Relaxed structures from a DFT study of Rh on Si's site in SiC (P63mc)

They can include metastable forms and reference structures, such as a clean host or a free molecule. Learned potentials proposed many of the starting structures, and made any amorphous part.

A periodic cell (C80RhSi79, net moment 1 μB), relaxed in HSE06:
160
Lattice="-6.1558 10.6622 0 7.6948 -2.6655 -10.0772 -12.3116 -5.3311 0" pbc="T T T"
Si 1.54 -2.665 -10.076
Si 0.001 0.001 -10.075
Si 1.539 2.665 -10.075
Si -0.002 5.33 -10.073
Si -4.622 2.663 -10.047
Si -1.534 2.663 -10.045
Si -3.077 5.335 -10.046
C -6.157 -5.331 -8.196
C -3.076 -5.332 -8.195
C -7.696 -2.665 -8.194
C -4.616 -2.663 -8.196
C -1.536 -2.663 -8.193
C 1.54 -2.664 -8.186
C 4.616 -2.666 -8.191
C -9.235 0 -8.188
C -6.16 0 -8.191
C -3.076 0.003 -8.19
C 0.001 0 -8.186
C 3.076 0.001 -8.192
C -10.774 2.663 -8.193
C -7.697 2.662 -8.191
C -4.63 2.658 -8.161
C -1.525 2.659 -8.159
C 1.54 2.665 -8.185
C -6.153 5.332 -8.19
C -3.077 5.345 -8.16
C 0 5.331 -8.184
Si -4.617 -6.222 -7.57
Si -6.157 -3.552 -7.57
Si -3.074 -3.552 -7.57
Si 0.001 -3.554 -7.558
Si -7.696 -0.89 -7.559
Si -4.617 -0.882 -7.568
Si -1.538 -0.888 -7.558
Si 1.539 -0.888 -7.557
Si 4.613 -0.89 -7.569
Si -9.236 1.777 -7.559
Si 3.079 1.777 -7.559
Si -7.69 4.44 -7.568
Si 1.539 4.442 -7.556
Si -0.001 7.109 -7.558
Si -6.163 1.773 -7.547
Si -3.078 1.778 -7.549
Si 0.007 1.774 -7.543
Si -4.616 4.443 -7.549
Si -1.538 4.443 -7.548
Si -3.078 7.115 -7.545
C -7.702 -6.223 -5.681
C -9.232 -3.554 -5.663
C -6.159 -3.551 -5.68
C -3.073 -3.551 -5.68
C -10.772 -0.889 -5.661
C -7.695 -0.889 -5.663
C -4.617 -0.878 -5.681
C -1.539 -0.888 -5.662
C 1.538 -0.888 -5.662
C -12.312 1.778 -5.662
C -9.235 1.778 -5.663
C -6.161 1.774 -5.655
C -3.077 1.778 -5.656
C 0.005 1.775 -5.652
C -10.772 4.439 -5.679
C -7.687 4.438 -5.68
C -4.617 4.443 -5.656
C -1.537 4.444 -5.655
C -6.156 7.109 -5.662
C -3.078 7.113 -5.654
Si -6.155 -5.33 -5.075
Si -4.616 -2.665 -5.076
Si -9.234 5.332 -5.074
Si -10.77 -2.666 -5.036
Si -7.693 -2.667 -5.042
Si -1.54 -2.666 -5.042
Si -12.311 0.001 -5.037
Si -9.233 0 -5.04
Si -6.156 -0.002 -5.042
Si -3.079 0 -5.042
Si 0 -0.001 -5.036
Si 3.079 -0.001 -5.045
Si -10.773 2.668 -5.042
Si -7.697 2.667 -5.042
Si -4.619 2.665 -5.037
Si -1.537 2.666 -5.036
Si -6.157 5.331 -5.042
Si -3.078 5.333 -5.037
Si -4.618 7.998 -5.037
Si -1.539 8 -5.041
C -9.241 -5.334 -3.153
C -4.616 -2.585 -3.213
C -9.233 0.001 -3.15
C -6.156 0.005 -3.152
C -3.077 0.007 -3.152
C -13.856 2.662 -3.151
C -7.691 2.664 -3.151
C -12.381 5.292 -3.211
C -9.165 5.293 -3.21
C -6.15 5.329 -3.151
C -10.772 -2.665 -3.148
C -7.697 -2.664 -3.15
C -12.31 0.001 -3.149
C -0.002 -0.001 -3.148
C -10.773 2.664 -3.149
C -4.617 2.666 -3.148
C -1.538 2.667 -3.148
C -3.077 5.33 -3.148
C -7.692 7.998 -3.149
C -4.618 7.997 -3.148
Si -10.777 -4.442 -2.519
Si -7.711 -4.437 -2.512
Si -12.311 -1.776 -2.519
Si -9.235 -1.775 -2.519
Si -6.168 -1.767 -2.512
Si -3.064 -1.766 -2.512
Si -13.851 0.885 -2.519
Si -10.772 0.887 -2.519
Si -7.695 0.889 -2.518
Si -4.617 0.89 -2.517
Si -1.537 0.892 -2.518
Si -12.314 3.538 -2.511
Si -9.232 3.54 -2.511
Si -15.392 3.553 -2.519
Si -6.155 3.554 -2.517
Si -3.078 3.554 -2.519
Rh -10.773 6.221 -2.51
Si -7.679 6.226 -2.51
Si -4.614 6.22 -2.518
Si -6.154 8.886 -2.517
C -10.773 -4.443 -0.626
C -12.311 -1.776 -0.627
C -9.231 -1.777 -0.625
C -6.153 -1.777 -0.62
C -13.851 0.889 -0.626
C -10.771 0.891 -0.625
C -7.693 0.89 -0.625
C -4.617 0.889 -0.624
C -1.539 0.888 -0.625
C -15.391 3.553 -0.626
C -12.313 3.556 -0.62
C -9.232 3.557 -0.62
C -6.156 3.555 -0.624
C -3.079 3.554 -0.626
C -13.85 6.218 -0.621
C -7.696 6.218 -0.618
C -4.618 6.22 -0.624
C -9.235 8.884 -0.62
C -6.158 8.883 -0.623
C -10.772 6.218 -0.45
Si -10.771 -2.665 -0.005
Si -7.691 -2.666 0.001
Si -12.311 0.001 -0.005
Si -9.232 0.001 -0.003
Si -3.078 -0.001 -0.001
Si -0.001 -0.002 -0.003
Si -13.853 2.666 -0.002
Si -10.771 2.669 0.001
Si -4.618 2.667 -0.002
Si -1.539 2.666 -0.005
Si -15.391 5.329 -0.001
Si -3.079 5.332 -0.004
Si -4.618 7.996 0

A periodic cell (C80RhSi79, charge +1), relaxed in HSE06:
160
Lattice="-6.1558 10.6622 0 7.6948 -2.6655 -10.0772 -12.3116 -5.3311 0" pbc="T T T"
Si -0.005 -5.328 -10.072
Si 1.539 -2.658 -10.073
Si 4.619 -2.658 -10.075
Si -6.163 -0.007 -10.076
Si -3.077 -0.006 -10.072
Si 0.006 -0.004 -10.073
Si -4.644 2.65 -10.067
Si -7.704 2.662 -10.075
Si -1.511 2.65 -10.066
Si 1.548 2.663 -10.073
Si 0.006 5.334 -10.07
Si 3.078 5.33 -10.076
Si -3.077 5.362 -10.067
C -6.157 -5.331 -8.191
C -3.077 -5.332 -8.191
C -7.696 -2.665 -8.191
C -4.617 -2.665 -8.191
C -1.537 -2.665 -8.19
C 1.539 -2.665 -8.187
C 4.617 -2.666 -8.188
C -9.234 -0.001 -8.188
C -6.158 -0.001 -8.189
C -3.077 0 -8.188
C 0.001 0 -8.187
C 3.077 0.001 -8.189
C -10.773 2.664 -8.19
C -7.696 2.664 -8.189
C -4.618 2.665 -8.184
C -1.537 2.665 -8.184
C 1.54 2.665 -8.187
C -6.155 5.332 -8.188
C -3.077 5.332 -8.184
C 0.001 5.331 -8.186
Si -4.617 -6.223 -7.57
Si -6.159 -3.553 -7.57
Si -3.075 -3.552 -7.57
Si 0.001 -3.553 -7.557
Si -7.697 -0.89 -7.558
Si -4.618 -0.887 -7.566
Si -1.537 -0.889 -7.557
Si 1.54 -0.888 -7.556
Si 4.614 -0.889 -7.566
Si -9.235 1.775 -7.558
Si -6.16 1.774 -7.556
Si -3.077 1.775 -7.556
Si 0.005 1.775 -7.554
Si 3.079 1.777 -7.558
Si -7.693 4.441 -7.566
Si -4.618 4.443 -7.556
Si -1.536 4.444 -7.555
Si 1.54 4.442 -7.556
Si -3.078 7.113 -7.555
Si 0 7.109 -7.557
C -7.702 -6.224 -5.668
C -9.233 -3.554 -5.662
C -6.158 -3.552 -5.671
C -3.075 -3.552 -5.672
C -10.772 -0.889 -5.662
C -7.695 -0.889 -5.662
C -4.617 -0.88 -5.669
C -1.539 -0.889 -5.662
C 1.538 -0.889 -5.662
C -12.311 1.777 -5.662
C -9.234 1.777 -5.662
C -6.156 1.777 -5.663
C -3.078 1.778 -5.664
C 0 1.777 -5.662
C -10.772 4.439 -5.671
C -7.687 4.439 -5.669
C -4.616 4.442 -5.664
C -1.539 4.443 -5.663
C -6.156 7.108 -5.662
C -3.078 7.108 -5.662
Si -6.159 -5.333 -5.084
Si -4.617 -2.662 -5.084
Si -9.231 5.329 -5.084
Si -7.699 -2.664 -5.042
Si -1.535 -2.663 -5.042
Si -9.235 -0.001 -5.04
Si -6.159 0.001 -5.043
Si -3.075 0.003 -5.042
Si 0 0.001 -5.039
Si 3.074 0.001 -5.042
Si -10.773 2.661 -5.042
Si -7.695 2.662 -5.043
Si -4.616 2.665 -5.04
Si -1.538 2.666 -5.04
Si 1.538 2.666 -5.039
Si -6.151 5.332 -5.042
Si -3.077 5.33 -5.04
Si 0 5.33 -5.04
Si -4.616 7.997 -5.039
Si -1.539 7.993 -5.042
C -9.242 -5.334 -3.152
C -4.616 -2.588 -3.18
C -12.312 -0.002 -3.151
C -6.156 0.007 -3.153
C -3.077 0.008 -3.153
C -0.001 0.001 -3.15
C -13.857 2.659 -3.152
C -7.688 2.662 -3.153
C -4.617 2.665 -3.151
C -1.539 2.667 -3.151
C -12.379 5.292 -3.179
C -9.166 5.293 -3.18
C -6.147 5.328 -3.153
C -3.077 5.329 -3.152
C -4.615 7.996 -3.15
C -10.775 -2.665 -3.15
C -7.701 -2.663 -3.149
C -9.234 0 -3.15
C -10.773 2.659 -3.149
C -7.688 8 -3.149
Si -10.78 -4.44 -2.518
Si -7.729 -4.427 -2.505
Si -12.313 -1.777 -2.52
Si -9.243 -1.774 -2.518
Si -6.187 -1.757 -2.505
Si -3.046 -1.755 -2.505
Si -13.852 0.88 -2.518
Si -10.774 0.879 -2.518
Si -7.698 0.887 -2.516
Si -4.616 0.893 -2.516
Si -1.535 0.895 -2.518
Si -12.315 3.516 -2.505
Si -9.231 3.517 -2.505
Si -15.392 3.552 -2.516
Si -6.152 3.553 -2.516
Si -3.078 3.553 -2.519
Rh -10.772 6.22 -2.541
Si -7.659 6.236 -2.505
Si -4.609 6.221 -2.517
Si -6.147 8.89 -2.517
C -10.775 -4.443 -0.625
C -12.312 -1.777 -0.625
C -9.234 -1.777 -0.624
C -6.16 -1.772 -0.62
C -13.851 0.886 -0.625
C -10.772 0.888 -0.625
C -7.695 0.888 -0.624
C -4.617 0.889 -0.623
C -1.538 0.89 -0.625
C -12.315 3.547 -0.62
C -9.231 3.548 -0.62
C -15.39 3.553 -0.624
C -6.155 3.554 -0.623
C -3.078 3.554 -0.625
C -13.858 6.22 -0.62
C -10.772 6.219 -0.554
C -7.687 6.22 -0.62
C -4.615 6.22 -0.625
C -9.229 8.891 -0.62
C -6.155 8.885 -0.624
Si -10.774 -2.666 -0.003
Si -12.312 -0.001 -0.003
Si -9.233 0 -0.001
Si -0.001 0 -0.001
Si -4.616 2.667 -0.001
Si -1.539 2.667 -0.004
Si -3.078 5.329 -0.002

A periodic cell (C80RhSi79, charge -2, net moment 3 μB), relaxed in HSE06:
160
Lattice="-6.1558 10.6622 0 7.6948 -2.6655 -10.0772 -12.3116 -5.3311 0" pbc="T T T"
Si -6.148 -5.328 -10.073
Si -3.079 -5.339 -10.068
Si -0.01 -5.326 -10.067
Si -7.693 -2.662 -10.076
Si -4.625 -2.663 -10.068
Si -1.531 -2.661 -10.067
Si 1.537 -2.661 -10.071
Si 4.622 -2.665 -10.075
Si -9.23 0.002 -10.075
Si -6.157 -0.005 -10.074
Si -3.079 -0.012 -10.067
Si 0.003 -0.005 -10.07
Si -10.766 2.667 -10.072
Si -7.698 2.667 -10.074
Si -4.62 2.663 -10.073
Si -1.542 2.659 -10.074
Si 1.538 2.667 -10.076
Si -3.082 5.333 -10.074
Si 0 5.33 -10.075
C -3.081 -5.505 -8.251
C -4.769 -2.582 -8.252
C -1.383 -2.577 -8.251
C -6.158 -5.333 -8.189
C -7.726 -2.667 -8.189
C 1.572 -2.666 -8.184
C 4.627 -2.667 -8.186
C -9.234 0 -8.187
C -6.164 0.018 -8.187
C -3.079 0 -8.185
C 0.016 0.027 -8.184
C 3.079 0.001 -8.189
C -10.787 2.641 -8.185
C -7.682 2.651 -8.187
C -4.617 2.665 -8.185
C -1.544 2.664 -8.185
C 1.533 2.674 -8.187
C -6.154 5.33 -8.185
C -3.077 5.33 -8.184
C -0.006 5.322 -8.186
Si -4.605 -6.223 -7.563
Rh -3.076 -3.553 -7.561
Si -6.154 -3.543 -7.565
Si -0.001 -3.541 -7.563
Si -7.691 -0.89 -7.562
Si -4.625 -0.904 -7.564
Si -1.529 -0.897 -7.564
Si 1.539 -0.889 -7.561
Si 4.625 -0.885 -7.563
Si -9.231 1.782 -7.562
Si -6.16 1.774 -7.56
Si -3.082 1.767 -7.559
Si 0.002 1.784 -7.559
Si 3.069 1.78 -7.561
Si -7.71 4.443 -7.564
Si -4.625 4.445 -7.56
Si -1.543 4.437 -7.558
Si 1.541 4.446 -7.559
Si -3.067 7.111 -7.559
Si 0.002 7.099 -7.559
C -7.692 -6.218 -5.667
C -9.236 -3.553 -5.664
C -6.159 -3.551 -5.662
C -10.772 -0.888 -5.664
C -7.695 -0.889 -5.664
C -4.62 -0.891 -5.662
C -1.535 -0.889 -5.662
C 1.541 -0.888 -5.663
C -12.311 1.774 -5.663
C -9.233 1.777 -5.663
C -6.157 1.776 -5.661
C -3.08 1.774 -5.662
C 0 1.779 -5.662
C -10.771 4.439 -5.661
C -7.698 4.441 -5.662
C -4.62 4.442 -5.664
C -1.54 4.44 -5.663
C -6.152 7.112 -5.661
C -3.074 7.108 -5.662
C -3.078 -3.555 -5.475
Si -6.146 -5.326 -5.046
Si -7.689 -2.667 -5.041
Si -4.605 -2.673 -5.026
Si -1.551 -2.673 -5.027
Si -9.231 0.002 -5.04
Si -6.15 -0.005 -5.043
Si -3.078 -0.013 -5.046
Si -0.005 -0.005 -5.044
Si 3.081 -0.001 -5.045
Si -10.77 2.671 -5.041
Si -7.695 2.673 -5.043
Si -4.619 2.664 -5.042
Si -1.542 2.662 -5.04
Si 1.539 2.666 -5.039
Si -9.234 5.345 -5.025
Si -6.166 5.337 -5.047
Si -3.082 5.33 -5.044
Si 0 5.33 -5.039
Si -4.621 7.996 -5.042
Si -1.536 8 -5.044
C -9.229 -5.332 -3.158
C -10.773 -2.666 -3.153
C -12.314 -0.001 -3.154
C -9.232 0.001 -3.153
C -6.154 -0.001 -3.153
C 0.001 -0.001 -3.155
C -13.848 2.669 -3.158
C -7.695 2.667 -3.153
C -4.617 2.665 -3.151
C -1.541 2.664 -3.153
C -6.158 5.332 -3.151
C -3.082 5.33 -3.158
C -7.697 -2.664 -3.149
C -4.634 -2.657 -3.12
C -3.077 -0.002 -3.15
C -10.772 2.662 -3.149
C -12.311 5.331 -3.149
C -9.235 5.311 -3.121
C -7.678 8.005 -3.122
C -4.613 7.999 -3.149
Si -10.771 -4.449 -2.526
Si -7.693 -4.441 -2.518
Si -12.313 -1.778 -2.514
Si -9.234 -1.777 -2.513
Si -6.161 -1.774 -2.505
Si -3.078 -1.782 -2.515
Si -13.857 0.892 -2.527
Si -10.773 0.887 -2.513
Si -7.687 0.893 -2.524
Si -4.616 0.886 -2.52
Si -1.538 0.885 -2.519
Si -9.234 3.547 -2.505
Si -15.387 3.555 -2.52
Si -12.309 3.554 -2.518
Si -6.158 3.556 -2.52
Si -3.078 3.554 -2.519
Si -10.77 6.221 -2.514
Si -7.7 6.22 -2.516
Si -4.62 6.221 -2.521
Si -6.152 8.887 -2.508
C -10.771 -4.458 -0.651
C -13.865 0.896 -0.653
C -12.314 -1.779 -0.632
C -9.233 -1.778 -0.629
C -6.162 -1.773 -0.613
C -10.774 0.888 -0.629
C -7.679 0.897 -0.649
C -4.612 0.889 -0.625
C -1.536 0.887 -0.624
C -9.234 3.545 -0.613
C -15.388 3.555 -0.627
C -12.311 3.553 -0.623
C -6.154 3.557 -0.625
C -3.077 3.555 -0.626
C -13.851 6.221 -0.623
C -10.775 6.218 -0.616
C -7.697 6.217 -0.618
C -4.621 6.221 -0.626
C -9.234 8.885 -0.617
C -6.152 8.885 -0.615
Si -4.615 2.667 0

A periodic cell (C80RhSi79, charge -1, net moment 2 μB), relaxed in HSE06:
160
Lattice="-6.1558 10.6622 0 7.6948 -2.6655 -10.0772 -12.3116 -5.3311 0" pbc="T T T"
Si -4.619 2.666 -10.056
Si -1.537 2.667 -10.055
Si 1.54 2.666 -10.075
Si -3.076 5.311 -10.065
C -6.158 -5.332 -8.193
C -3.077 -5.332 -8.192
C -7.697 -2.666 -8.192
C -4.616 -2.663 -8.194
C -1.536 -2.664 -8.194
C 1.54 -2.668 -8.19
C 4.615 -2.669 -8.193
C -9.236 0 -8.187
C -6.163 0 -8.192
C -3.075 0.004 -8.194
C 0.003 -0.001 -8.187
C 3.075 -0.001 -8.194
C -10.776 2.667 -8.187
C -7.7 2.661 -8.189
C -4.634 2.655 -8.161
C -1.521 2.656 -8.159
C 1.543 2.664 -8.183
C -6.153 5.331 -8.193
C -3.077 5.339 -8.169
C 0 5.331 -8.185
Si -4.617 -6.217 -7.554
Si -6.158 -3.553 -7.563
Si -3.074 -3.553 -7.564
Si 0.001 -3.556 -7.559
Si -7.696 -0.89 -7.557
Si -4.617 -0.88 -7.569
Si -1.54 -0.887 -7.559
Si 1.538 -0.892 -7.558
Si 4.611 -0.893 -7.565
Si -9.237 1.779 -7.555
Si -3.078 1.78 -7.553
Si 3.079 1.775 -7.557
Si -7.689 4.439 -7.564
Si -4.616 4.439 -7.554
Si -1.538 4.44 -7.552
Si 1.538 4.442 -7.556
Si -3.078 7.108 -7.55
Si -0.002 7.109 -7.556
Si -6.164 1.773 -7.546
Si 0.007 1.773 -7.544
C -7.708 -6.225 -5.685
C -9.234 -3.555 -5.662
C -6.162 -3.55 -5.677
C -3.071 -3.549 -5.679
C -10.772 -0.887 -5.66
C -7.698 -0.888 -5.663
C -4.618 -0.875 -5.687
C -1.54 -0.888 -5.664
C 1.534 -0.89 -5.664
C -12.312 1.782 -5.66
C -9.237 1.781 -5.659
C -6.162 1.773 -5.655
C -3.076 1.778 -5.658
C 0.006 1.774 -5.651
C -7.683 4.437 -5.682
C -4.614 4.441 -5.659
C -1.535 4.444 -5.656
C -10.774 4.451 -5.662
C -6.155 7.107 -5.664
C -3.079 7.109 -5.657
Si -4.616 -2.663 -5.067
Si -6.169 -5.324 -5.04
Si -10.77 -2.666 -5.034
Si -7.694 -2.667 -5.038
Si -1.539 -2.667 -5.039
Si -12.31 0.005 -5.036
Si -9.234 0.004 -5.037
Si -6.155 -0.003 -5.039
Si -3.081 -0.001 -5.041
Si -0.002 -0.002 -5.035
Si 3.074 -0.003 -5.038
Si -10.774 2.679 -5.033
Si -7.695 2.67 -5.038
Si -4.618 2.663 -5.038
Si -1.537 2.666 -5.037
Si -9.223 5.34 -5.043
Si -6.153 5.329 -5.036
Si -3.076 5.331 -5.037
Si -4.619 7.996 -5.037
Si -1.542 8.002 -5.039
C -7.707 -2.664 -3.151
C -4.611 -2.568 -3.228
C -6.159 0.002 -3.15
C -3.075 0.008 -3.151
C -13.863 2.654 -3.15
C -12.465 5.288 -3.2
C -9.089 5.299 -3.199
C -7.682 7.999 -3.152
C -9.272 -5.328 -3.149
C -10.776 -2.661 -3.147
C -12.306 0.007 -3.148
C -9.236 0.007 -3.148
C -0.011 0.002 -3.147
C -10.774 2.684 -3.144
C -7.686 2.659 -3.15
C -4.614 2.662 -3.149
C -1.536 2.67 -3.147
C -6.121 5.333 -3.148
C -3.068 5.327 -3.148
C -4.617 7.996 -3.148
Si -10.79 -4.441 -2.519
Si -7.724 -4.445 -2.516
Si -12.31 -1.771 -2.519
Si -9.235 -1.772 -2.519
Si -6.159 -1.785 -2.526
Si -3.071 -1.783 -2.526
Si -13.85 0.887 -2.52
Si -10.77 0.904 -2.519
Si -7.691 0.89 -2.521
Si -4.617 0.883 -2.521
Si -1.543 0.892 -2.52
Si -15.395 3.559 -2.521
Si -12.332 3.564 -2.516
Si -9.217 3.566 -2.515
Si -6.151 3.558 -2.521
Si -3.077 3.552 -2.52
Rh -10.774 6.211 -2.533
Si -7.667 6.221 -2.514
Si -4.602 6.219 -2.519
Si -6.156 8.887 -2.519
C -10.779 -4.442 -0.623
C -12.312 -1.775 -0.625
C -9.233 -1.775 -0.624
C -6.151 -1.785 -0.628
C -13.851 0.888 -0.625
C -10.771 0.893 -0.625
C -7.691 0.887 -0.625
C -4.617 0.885 -0.626
C -1.542 0.888 -0.624
C -15.394 3.554 -0.626
C -12.318 3.554 -0.62
C -9.227 3.556 -0.62
C -6.154 3.554 -0.624
C -3.079 3.553 -0.625
C -13.86 6.217 -0.619
C -7.686 6.218 -0.617
C -4.613 6.22 -0.622
C -9.236 8.878 -0.628
C -6.157 8.886 -0.622
C -10.772 6.196 -0.456
Si -10.773 -2.665 -0.002
Si -7.69 -2.67 -0.005
Si -12.31 0.003 -0.003
Si -9.232 0.002 -0.004
Si -6.154 -0.009 -0.004
Si -3.08 -0.01 -0.005
Si -0.003 0 0.001
Si -13.853 2.668 -0.003
Si -10.772 2.675 -0.005
Si -7.694 2.666 -0.001
Si -4.618 2.663 -0.004
Si -1.539 2.665 -0.002
Si -15.392 5.331 0
Si -3.078 5.331 -0.002
Si -7.698 7.992 -0.001
Si -4.618 7.997 0

A periodic cell (C80RhSi79, charge +1), relaxed in HSE06:
160
Lattice="-6.1558 10.6622 0 7.6948 -2.6655 -10.0772 -12.3116 -5.3311 0" pbc="T T T"
Si -0.005 -5.328 -10.072
Si 1.539 -2.658 -10.074
Si 4.619 -2.657 -10.076
Si -6.163 -0.006 -10.076
Si -3.077 -0.005 -10.072
Si 0.006 -0.004 -10.073
Si -4.644 2.65 -10.067
Si -7.704 2.663 -10.076
Si -1.511 2.651 -10.067
Si 1.548 2.664 -10.074
Si 0.006 5.334 -10.07
Si -3.077 5.362 -10.067
C -6.157 -5.331 -8.191
C -3.077 -5.331 -8.191
C -7.696 -2.665 -8.191
C -4.617 -2.664 -8.191
C -1.537 -2.664 -8.191
C 1.539 -2.664 -8.187
C 4.617 -2.665 -8.189
C -9.234 0 -8.188
C -6.158 -0.001 -8.189
C -3.077 0 -8.188
C 0.001 0 -8.187
C 3.077 0.001 -8.19
C -10.773 2.664 -8.191
C -7.696 2.664 -8.189
C -4.618 2.665 -8.185
C -1.537 2.665 -8.184
C 1.54 2.665 -8.187
C -6.155 5.332 -8.188
C -3.077 5.332 -8.185
C 0.001 5.332 -8.186
Si -4.617 -6.223 -7.57
Si -6.159 -3.552 -7.57
Si -3.075 -3.552 -7.57
Si 0 -3.552 -7.558
Si -7.697 -0.89 -7.559
Si -4.618 -0.886 -7.566
Si -1.537 -0.889 -7.558
Si 1.54 -0.888 -7.556
Si 4.614 -0.889 -7.566
Si -9.235 1.776 -7.559
Si -6.16 1.774 -7.557
Si -3.077 1.776 -7.557
Si 0.005 1.775 -7.554
Si 3.079 1.777 -7.558
Si -7.693 4.441 -7.566
Si -4.618 4.444 -7.557
Si -1.536 4.444 -7.556
Si 1.54 4.442 -7.556
Si -3.078 7.113 -7.555
Si 0 7.109 -7.558
C -7.702 -6.223 -5.669
C -9.233 -3.554 -5.662
C -6.158 -3.552 -5.672
C -3.075 -3.552 -5.672
C -10.772 -0.888 -5.662
C -7.695 -0.889 -5.663
C -4.617 -0.88 -5.669
C -1.539 -0.889 -5.663
C 1.538 -0.889 -5.662
C -12.311 1.777 -5.663
C -9.234 1.777 -5.663
C -6.156 1.777 -5.663
C -3.078 1.778 -5.664
C 0 1.777 -5.662
C -10.772 4.44 -5.672
C -7.687 4.439 -5.669
C -4.616 4.442 -5.664
C -1.539 4.443 -5.664
C -6.156 7.108 -5.663
C -3.078 7.108 -5.663
Si -6.159 -5.333 -5.084
Si -4.617 -2.662 -5.084
Si -9.231 5.33 -5.084
Si -7.699 -2.664 -5.042
Si -1.535 -2.663 -5.042
Si -9.235 -0.001 -5.04
Si -6.159 0.002 -5.043
Si -3.075 0.003 -5.043
Si 0.001 0.001 -5.04
Si 3.074 0.001 -5.042
Si -10.773 2.661 -5.042
Si -7.695 2.662 -5.043
Si -4.616 2.666 -5.04
Si -1.538 2.667 -5.04
Si 1.538 2.666 -5.04
Si -6.151 5.333 -5.043
Si -3.077 5.33 -5.041
Si 0 5.33 -5.04
Si -4.616 7.998 -5.04
Si -1.54 7.993 -5.042
C -9.242 -5.334 -3.152
C -10.775 -2.665 -3.15
C -4.616 -2.588 -3.18
C -12.312 -0.002 -3.151
C -9.234 0 -3.15
C -6.156 0.007 -3.153
C -3.076 0.009 -3.153
C -0.001 0.001 -3.151
C -13.857 2.66 -3.153
C -7.688 2.662 -3.153
C -4.617 2.666 -3.151
C -1.539 2.667 -3.152
C -12.379 5.292 -3.18
C -9.166 5.293 -3.18
C -6.147 5.328 -3.153
C -3.077 5.329 -3.152
C -4.615 7.996 -3.151
C -7.701 -2.662 -3.149
C -10.773 2.659 -3.149
C -7.688 8 -3.15
Si -10.779 -4.439 -2.518
Si -7.729 -4.426 -2.505
Si -12.313 -1.777 -2.52
Si -9.243 -1.773 -2.518
Si -6.187 -1.757 -2.505
Si -3.046 -1.755 -2.505
Si -13.852 0.88 -2.519
Si -10.774 0.879 -2.519
Si -7.698 0.887 -2.517
Si -4.616 0.893 -2.517
Si -1.535 0.895 -2.518
Si -12.315 3.516 -2.505
Si -9.231 3.517 -2.505
Si -15.392 3.552 -2.517
Si -6.151 3.553 -2.517
Si -3.078 3.553 -2.52
Rh -10.772 6.22 -2.542
Si -7.659 6.236 -2.505
Si -4.609 6.221 -2.518
Si -6.147 8.89 -2.518
C -10.775 -4.442 -0.625
C -12.312 -1.777 -0.626
C -9.234 -1.776 -0.625
C -6.16 -1.771 -0.621
C -13.851 0.886 -0.626
C -10.772 0.888 -0.625
C -7.695 0.889 -0.625
C -4.617 0.889 -0.624
C -1.538 0.89 -0.625
C -12.315 3.547 -0.621
C -9.231 3.548 -0.621
C -15.39 3.554 -0.624
C -6.155 3.554 -0.624
C -3.078 3.554 -0.626
C -13.858 6.22 -0.621
C -10.772 6.22 -0.554
C -7.687 6.221 -0.62
C -4.615 6.22 -0.625
C -9.229 8.891 -0.621
C -6.155 8.885 -0.624
Si -10.774 -2.665 -0.004
Si -12.312 -0.001 -0.004
Si -9.233 0 -0.001
Si -0.001 0 -0.002
Si -4.615 2.667 -0.001
Si -1.539 2.667 -0.004
Si -3.078 5.33 -0.002
Si -4.617 7.996 0.001
